Relaxed structures: P63/mmc LiO(10-10) on Fm-3m LaP(100)

4 cells of LiO(10-10) on 5 of LaP(100), with [1-210] along [001]; the film is strained by +0.0% and −2.4% in the plane and +0.8% along its normal. The learned potential PET-MAD placed the film on the substrate, for up to three pairs of terminations. DFT then relaxed up to 6 Å on each side of the interface, with the rest of the substrate held and the rest of the film rigid, and the same atoms of each slab alone.

The interface (40 La, 96 Li, 96 O and 40 P atoms), relaxed in r2SCAN+rVV10:
272
Lattice="4.2778 4.2778 0 -12.8334 8.5556 0 0 0 53.76" pbc="T T F"
P -0.001 0.009 6.902
P -4.279 4.287 6.902
P -0.001 4.287 6.902
P -8.557 8.565 6.902
P -4.279 8.565 6.902
La -2.137 2.151 6.953
La 2.141 2.151 6.953
La -6.414 6.429 6.953
La -2.137 6.429 6.953
La -6.414 10.707 6.953
La 0.003 0.008 9.896
P -2.145 2.144 9.864
P 2.133 2.144 9.864
La -4.275 4.286 9.896
La 0.003 4.286 9.896
P -6.423 6.421 9.864
P -2.145 6.421 9.864
La -8.553 8.564 9.896
La -4.275 8.564 9.896
P -6.423 10.699 9.864
P 0 0 12.876
La -2.139 2.139 12.876
La 2.139 2.139 12.876
P -4.278 4.278 12.876
P 0 4.278 12.876
La -6.417 6.417 12.876
La -2.139 6.417 12.876
P -8.556 8.556 12.876
P -4.278 8.556 12.876
La -6.417 10.694 12.876
La 0 0 15.901
P -2.139 2.139 15.901
P 2.139 2.139 15.901
La -4.278 4.278 15.901
La 0 4.278 15.901
P -6.417 6.417 15.901
P -2.139 6.417 15.901
La -8.556 8.556 15.901
La -4.278 8.556 15.901
P -6.417 10.694 15.901
P 0 0 18.926
La -2.139 2.139 18.926
La 2.139 2.139 18.926
P -4.278 4.278 18.926
P 0 4.278 18.926
La -6.417 6.417 18.926
La -2.139 6.417 18.926
P -8.556 8.556 18.926
P -4.278 8.556 18.926
La -6.417 10.694 18.926
La 0 0 21.951
P -2.139 2.139 21.951
P 2.139 2.139 21.951
La -4.278 4.278 21.951
La 0 4.278 21.951
P -6.417 6.417 21.951
P -2.139 6.417 21.951
La -8.556 8.556 21.951
La -4.278 8.556 21.951
P -6.417 10.694 21.951
P -0.001 0.002 24.964
La -2.143 2.143 24.978
P -4.277 4.278 24.98
P 0 4.278 25.008
La -6.413 6.414 24.978
La -2.139 6.417 24.967
P -8.555 8.555 24.964
P -4.277 8.556 25.008
La -10.682 10.682 24.987
La -6.429 10.707 24.987
La 0.012 4.267 27.937
La -4.291 8.57 27.937
La -0.054 0.055 27.967
P -2.138 2.138 27.954
La -4.278 4.278 27.991
P -6.418 6.419 27.953
P -2.14 6.418 27.965
La -8.502 8.503 27.969
P -10.684 10.684 28.004
P -6.43 10.708 28.002
Li -10.694 8.577 30.128
Li -8.541 10.7 30.127
Li -3.058 5.513 30.244
Li -1.237 7.335 30.243
O -8.86 8.873 30.566
O -8.239 12.53 30.577
O -3.74 3.739 30.662
O -4.823 4.822 30.676
O -9.855 9.875 31.146
O -7.233 11.531 31.144
O -1.601 5.879 31.268
O -2.694 6.971 31.268
Li 0.68 1.357 31.877
Li 2.925 3.594 31.873
Li -9.252 7.213 31.87
Li -7.209 9.249 31.874
Li -1.809 3.956 31.962
Li -6.759 4.611 31.965
Li 0.324 6.089 31.959
Li -4.611 6.759 31.965
O 0.043 4.236 32.637
O -4.332 8.61 32.642
O 1.118 3.161 32.683
Li -4.286 4.286 32.66
O -5.407 9.685 32.685
O -1.086 1.087 32.758
O -2.159 2.16 32.756
O -6.409 6.409 32.756
O -7.482 7.482 32.76
Li -9.648 9.651 32.93
Li -7.471 11.751 32.925
Li -2.145 6.423 32.964
Li -0.516 2.678 33.643
Li 1.601 4.795 33.642
Li -8.052 5.893 33.643
Li -5.892 8.052 33.645
O -2.707 4.779 33.711
O -3.792 5.858 33.711
O -0.499 6.988 33.71
O -10.15 8.03 33.723
O -1.583 8.067 33.712
O -11.25 9.097 33.72
O -8.025 10.154 33.723
O -9.096 11.251 33.721
Li -0.299 0.299 34.592
Li 1.851 2.427 34.586
Li -2.938 2.941 34.568
Li -0.788 5.068 34.602
Li -5.63 5.628 34.568
Li -3.503 7.78 34.601
Li -8.268 8.27 34.594
Li -6.14 10.421 34.587
O 0.005 2.146 35.466
O -1.075 3.224 35.459
O 2.135 4.277 35.466
O -7.492 5.347 35.459
Li -3.227 5.344 35.491
O 1.053 5.353 35.459
O -8.572 6.425 35.467
O -5.343 7.495 35.46
Li -1.064 7.502 35.491
Li -10.701 8.562 35.502
O -6.425 8.572 35.467
Li -8.562 10.701 35.502
Li -1.61 1.613 36.397
O -3.728 3.765 36.409
Li 0.529 3.751 36.397
O -4.841 4.803 36.407
O -1.589 5.904 36.409
O -2.702 6.942 36.407
Li -6.957 6.96 36.397
O -9.075 9.112 36.409
Li -4.818 9.099 36.397
O -10.188 10.151 36.407
O -6.936 11.251 36.409
O -8.049 12.29 36.407
Li 0.796 1.343 37.294
Li 2.935 3.482 37.294
Li -1.879 4.019 37.298
Li -6.69 4.551 37.294
Li 0.26 6.158 37.298
Li -4.552 6.69 37.294
Li -9.365 7.227 37.298
Li -7.226 9.366 37.298
O -1.053 1.093 38.185
O -2.166 2.13 38.184
O 1.086 3.232 38.185
Li -4.284 4.284 38.195
O -0.027 4.269 38.184
O -6.401 6.44 38.185
Li -2.145 6.423 38.195
O -7.514 7.478 38.184
O -4.262 8.579 38.185
Li -9.631 9.631 38.195
O -5.375 9.616 38.184
Li -7.492 11.77 38.195
Li -0.541 2.682 39.104
O -2.658 4.835 39.116
Li 1.598 4.821 39.104
Li -8.027 5.89 39.104
O -3.771 5.873 39.114
O -0.52 6.973 39.116
O -10.145 8.043 39.116
Li -5.888 8.029 39.104
O -1.633 8.012 39.114
O -11.258 9.081 39.114
O -8.006 10.182 39.116
O -9.119 11.22 39.114
Li -0.274 0.273 40.001
Li 1.865 2.412 40.001
Li -2.948 2.949 40.005
Li -0.809 5.088 40.005
Li -5.621 5.62 40.001
Li -3.482 7.759 40.001
Li -8.295 8.297 40.005
Li -6.156 10.435 40.005
O 0.016 2.162 40.892
O -1.097 3.2 40.891
O 2.155 4.301 40.892
O 1.042 5.339 40.891
O -7.47 5.37 40.892
Li -3.214 5.353 40.902
O -8.583 6.408 40.891
O -5.331 7.509 40.892
Li -1.076 7.492 40.902
O -6.444 8.547 40.891
Li -10.701 8.562 40.902
Li -8.562 10.701 40.902
Li -1.61 1.613 41.812
O -3.728 3.765 41.824
Li 0.529 3.751 41.812
O -4.841 4.803 41.822
O -1.589 5.904 41.824
O -2.702 6.942 41.822
Li -6.957 6.96 41.812
O -9.075 9.112 41.824
Li -4.818 9.099 41.812
O -10.188 10.151 41.822
O -6.936 11.251 41.824
O -8.049 12.29 41.822
Li 0.807 1.321 42.699
Li 2.946 3.46 42.699
Li -1.892 4.044 42.703
Li -6.679 4.529 42.699
Li 0.247 6.183 42.703
Li -4.54 6.668 42.699
Li -9.378 7.253 42.703
Li -7.239 9.392 42.703
O -1.069 1.075 43.577
O -2.147 2.151 43.577
O 1.07 3.213 43.577
Li -4.284 4.285 43.638
O -0.009 4.289 43.577
O -6.416 6.422 43.577
Li -2.145 6.424 43.638
O -7.495 7.498 43.577
O -4.277 8.561 43.577
Li -9.631 9.633 43.638
O -5.356 9.637 43.577
Li -7.492 11.772 43.638
Li -0.541 2.684 44.472
Li 1.598 4.823 44.472
Li -8.027 5.893 44.472
Li -5.888 8.031 44.472
O -2.674 4.818 44.555
O -3.754 5.891 44.555
O -0.535 6.957 44.555
O -10.16 8.026 44.555
O -1.616 8.03 44.555
O -11.241 9.099 44.555
O -8.021 10.165 44.555
O -9.102 11.238 44.555
Li -0.249 0.244 45.291
Li 1.889 2.383 45.291
Li -2.974 2.982 45.295
Li -0.835 5.121 45.295
Li -5.597 5.592 45.291
Li -3.458 7.731 45.291
Li -8.321 8.329 45.295
Li -6.182 10.468 45.295
O 0.01 2.139 46.254
O -1.082 3.232 46.257
O 2.148 4.278 46.254
O -7.477 5.347 46.254
O 1.057 5.371 46.257
O -8.568 6.441 46.257
O -5.338 7.486 46.254
O -6.429 8.58 46.257
Li -1.605 1.616 47.007
Li 0.534 3.755 47.007
Li -6.952 6.964 47.007
Li -4.813 9.102 47.007

The strained slab of P63/mmc LiO(10-10) alone (96 Li and 96 O atoms), relaxed in r2SCAN+rVV10:
192
Lattice="4.2778 4.2778 0 -12.8334 8.5556 0 0 0 30.24" pbc="T T F"
Li -3.214 5.35 6.734
Li -1.075 7.489 6.734
Li -10.701 8.558 6.734
Li -8.562 10.697 6.734
O -3.737 3.734 7.485
O -4.831 4.827 7.485
O -1.598 5.873 7.485
O -2.692 6.966 7.485
O -9.085 9.081 7.485
O -10.178 10.175 7.485
O -6.946 11.22 7.485
O -8.039 12.313 7.485
Li 0.76 1.375 8.472
Li 2.899 3.514 8.472
Li -1.842 3.978 8.473
Li -6.726 4.584 8.473
Li 0.297 6.117 8.473
Li -4.587 6.723 8.473
Li -9.328 7.186 8.473
Li -7.189 9.325 8.474
O -1.075 1.071 9.2
O -2.147 2.143 9.2
O 1.064 3.21 9.2
O -0.008 4.282 9.2
O -6.422 6.418 9.2
O -7.494 7.49 9.201
O -4.283 8.557 9.2
O -5.355 9.629 9.2
Li -4.284 4.28 9.273
Li -2.146 6.419 9.273
Li -9.632 9.628 9.273
Li -7.493 11.767 9.273
Li -0.541 2.676 10.13
Li 1.597 4.815 10.13
Li -8.028 5.885 10.13
Li -5.888 8.024 10.13
O -2.673 4.811 10.185
O -3.757 5.889 10.184
O -0.534 6.95 10.185
O -10.159 8.02 10.185
O -1.618 8.027 10.184
O -11.243 9.097 10.184
O -8.021 10.158 10.185
O -9.104 11.236 10.184
Li -0.287 0.281 11.063
Li 1.852 2.42 11.063
Li -2.936 2.933 11.065
Li -0.797 5.072 11.065
Li -5.635 5.628 11.063
Li -3.495 7.767 11.063
Li -8.283 8.28 11.065
Li -6.144 10.419 11.065
O -0.001 2.138 11.939
O -1.082 3.215 11.939
O 2.138 4.277 11.939
O -7.487 5.346 11.939
O 1.057 5.354 11.939
O -8.568 6.423 11.939
O -5.348 7.485 11.939
O -6.429 8.562 11.939
Li -3.216 5.349 11.964
Li -1.077 7.488 11.964
Li -10.702 8.557 11.964
Li -8.563 10.696 11.964
Li -1.611 1.607 12.864
Li 0.528 3.746 12.864
O -3.729 3.76 12.876
O -4.842 4.798 12.874
O -1.59 5.899 12.876
O -2.703 6.937 12.874
Li -6.958 6.955 12.864
O -9.076 9.107 12.876
Li -4.819 9.094 12.864
O -10.189 10.146 12.874
O -6.937 11.246 12.876
O -8.05 12.285 12.874
Li 0.795 1.337 13.761
Li 2.934 3.476 13.761
Li -1.879 4.014 13.765
Li -6.691 4.546 13.761
Li 0.259 6.153 13.765
Li -4.552 6.685 13.761
Li -9.366 7.222 13.765
Li -7.227 9.361 13.765
O -1.054 1.088 14.652
O -2.167 2.125 14.651
O 1.085 3.226 14.652
Li -4.285 4.279 14.662
O -0.028 4.264 14.651
O -6.401 6.435 14.652
Li -2.146 6.418 14.662
O -7.514 7.472 14.651
O -4.262 8.574 14.652
Li -9.632 9.626 14.662
O -5.376 9.611 14.651
Li -7.493 11.765 14.662
Li -0.541 2.677 15.572
O -2.659 4.829 15.583
Li 1.597 4.816 15.572
Li -8.028 5.885 15.572
O -3.772 5.868 15.581
O -0.52 6.968 15.583
O -10.145 8.038 15.583
Li -5.889 8.024 15.572
O -1.633 8.007 15.581
O -11.258 9.076 15.581
O -8.007 10.177 15.583
O -9.119 11.215 15.581
Li -0.275 0.268 16.468
Li 1.864 2.407 16.468
Li -2.949 2.944 16.473
Li -0.81 5.083 16.473
Li -5.622 5.615 16.468
Li -3.483 7.754 16.468
Li -8.296 8.291 16.473
Li -6.157 10.43 16.473
O 0.015 2.157 17.36
O -1.098 3.195 17.359
O 2.154 4.296 17.36
Li -3.215 5.348 17.369
O 1.041 5.333 17.359
O -7.471 5.365 17.36
O -8.584 6.403 17.359
O -5.332 7.504 17.36
Li -1.076 7.487 17.369
O -6.445 8.542 17.359
Li -10.701 8.557 17.369
Li -8.563 10.695 17.369
Li -1.611 1.607 18.279
Li 0.528 3.746 18.279
O -3.729 3.76 18.291
O -4.842 4.798 18.289
O -1.59 5.899 18.291
O -2.703 6.937 18.289
Li -6.958 6.955 18.279
O -9.076 9.107 18.291
Li -4.819 9.094 18.279
O -10.189 10.146 18.289
O -6.937 11.246 18.291
O -8.05 12.285 18.289
Li 0.806 1.316 19.166
Li 2.945 3.455 19.166
Li -1.893 4.039 19.17
Li -6.68 4.524 19.166
Li 0.246 6.178 19.17
Li -4.541 6.663 19.166
Li -9.379 7.248 19.17
Li -7.24 9.386 19.17
O -1.069 1.069 20.045
O -2.148 2.145 20.044
O 1.069 3.208 20.045
O -0.009 4.284 20.044
O -6.417 6.417 20.045
O -7.495 7.493 20.044
O -4.278 8.556 20.045
O -5.357 9.632 20.044
Li -4.284 4.28 20.105
Li -2.145 6.419 20.105
Li -9.632 9.628 20.105
Li -7.493 11.767 20.105
Li -0.542 2.679 20.94
Li 1.597 4.818 20.94
Li -8.028 5.887 20.94
Li -5.889 8.026 20.94
O -2.674 4.813 21.023
O -3.755 5.886 21.022
O -0.536 6.952 21.023
O -10.161 8.021 21.023
O -1.616 8.024 21.022
O -11.242 9.094 21.022
O -8.022 10.16 21.023
O -9.103 11.233 21.022
Li -0.25 0.239 21.759
Li 1.889 2.378 21.759
Li -2.975 2.977 21.763
Li -0.836 5.115 21.763
Li -5.597 5.587 21.759
Li -3.459 7.725 21.759
Li -8.322 8.324 21.763
Li -6.183 10.463 21.763
O 0.009 2.134 22.721
O -1.083 3.227 22.725
O 2.148 4.273 22.721
O -7.477 5.342 22.721
O 1.056 5.366 22.725
O -8.569 6.436 22.725
O -5.338 7.481 22.721
O -6.43 8.575 22.725
Li -1.606 1.611 23.475
Li 0.533 3.75 23.475
Li -6.953 6.958 23.475
Li -4.814 9.097 23.475
